Relaxed structures: Fm-3m Pt(110) on P4/mmm MnPt(110)

4 cells of Pt(110) on 3 of MnPt(110), with [001] along [1-10]; the film is strained by +1.5% and −1.7% in the plane and +0.2% along its normal. The learned potential PET-MAD placed the film on the substrate, for up to three pairs of terminations. DFT then relaxed up to 6 Å on each side of the interface, with the rest of the substrate held and the rest of the film rigid, and the same atoms of each slab alone.

The interface (Mn18Pt54), relaxed in r2SCAN+rVV10:
72
Lattice="0 3.9959 0 -10.9465 0 0 0 0 38.4" pbc="T T F"
Pt -9.122 0 7.679
Pt -5.473 0 7.679
Pt -1.824 0 7.679
Mn -7.298 1.998 7.679
Mn -3.649 1.998 7.679
Mn 0 1.998 7.679
Mn -7.298 0 9.677
Mn -3.649 0 9.677
Mn 0 0 9.677
Pt -9.122 1.998 9.677
Pt -5.473 1.998 9.677
Pt -1.824 1.998 9.677
Pt -9.122 0 11.675
Pt -5.473 0 11.675
Pt -1.824 0 11.675
Mn -7.298 1.998 11.675
Mn -3.649 1.998 11.675
Mn 0 1.998 11.675
Mn -10.945 0 13.649
Pt -9.105 1.998 13.659
Pt -5.475 1.996 13.705
Pt -1.841 1.998 13.656
Mn -7.28 3.995 13.686
Mn -3.668 3.995 13.684
Pt -9.125 0.001 15.609
Pt -1.822 0.001 15.601
Mn -10.945 1.999 15.657
Mn -3.663 1.994 15.747
Pt -5.473 3.991 15.731
Mn -7.285 1.994 15.753
Mn -7.401 3.981 17.544
Mn -3.537 3.983 17.545
Mn -0.008 3.995 17.525
Pt -9.187 2.004 17.668
Pt -1.766 2.004 17.653
Pt -5.466 1.987 17.881
Pt -9.541 0.039 19.594
Pt -1.484 0.036 19.58
Pt -6.832 0.093 19.836
Pt -4.207 0.087 19.816
Pt -0.043 2.045 20.912
Pt -8.261 2.07 21.022
Pt -2.771 2.066 21.01
Pt -5.515 2.089 21.119
Pt -9.635 0.066 22.385
Pt -1.398 0.064 22.378
Pt -6.898 0.084 22.528
Pt -4.133 0.083 22.515
Pt -8.279 2.078 23.828
Pt -2.754 2.077 23.823
Pt -0.044 2.068 23.782
Pt -5.514 2.081 23.868
Pt -9.62 0.08 25.227
Pt -6.884 0.08 25.227
Pt -4.147 0.08 25.227
Pt -1.411 0.08 25.227
Pt -8.25 2.078 26.592
Pt -5.513 2.078 26.592
Pt -2.777 2.078 26.592
Pt -0.04 2.078 26.592
Pt -9.616 0.082 27.972
Pt -6.879 0.082 27.972
Pt -4.143 0.082 27.972
Pt -1.406 0.082 27.972
Pt -8.243 2.079 29.479
Pt -5.507 2.079 29.479
Pt -2.77 2.079 29.479
Pt -0.034 2.079 29.479
Pt -9.608 0.081 30.645
Pt -6.871 0.081 30.645
Pt -4.134 0.081 30.645
Pt -1.398 0.081 30.645

The strained slab of Fm-3m Pt(110) alone (Pt36), relaxed in r2SCAN+rVV10:
36
Lattice="0 3.9959 0 -10.9465 0 0 0 0 24" pbc="T T F"
Pt -9.588 0.09 6.609
Pt -6.851 0.09 6.609
Pt -4.113 0.09 6.609
Pt -1.377 0.09 6.609
Pt -8.226 2.088 7.768
Pt -5.49 2.088 7.768
Pt -2.753 2.088 7.769
Pt -0.016 2.088 7.77
Pt -9.613 0.09 9.271
Pt -6.876 0.089 9.27
Pt -4.14 0.089 9.27
Pt -1.403 0.089 9.271
Pt -8.25 2.087 10.62
Pt -5.514 2.087 10.62
Pt -2.777 2.087 10.621
Pt -0.041 2.087 10.621
Pt -9.618 0.089 12.007
Pt -6.882 0.089 12.007
Pt -4.145 0.089 12.007
Pt -1.409 0.089 12.007
Pt -8.248 2.088 13.372
Pt -5.511 2.088 13.372
Pt -2.775 2.088 13.372
Pt -0.038 2.088 13.372
Pt -9.614 0.091 14.752
Pt -6.877 0.091 14.752
Pt -4.141 0.091 14.752
Pt -1.404 0.091 14.752
Pt -8.242 2.088 16.26
Pt -5.505 2.088 16.26
Pt -2.768 2.088 16.26
Pt -0.032 2.088 16.26
Pt -9.606 0.091 17.426
Pt -6.869 0.091 17.426
Pt -4.132 0.091 17.426
Pt -1.396 0.091 17.426
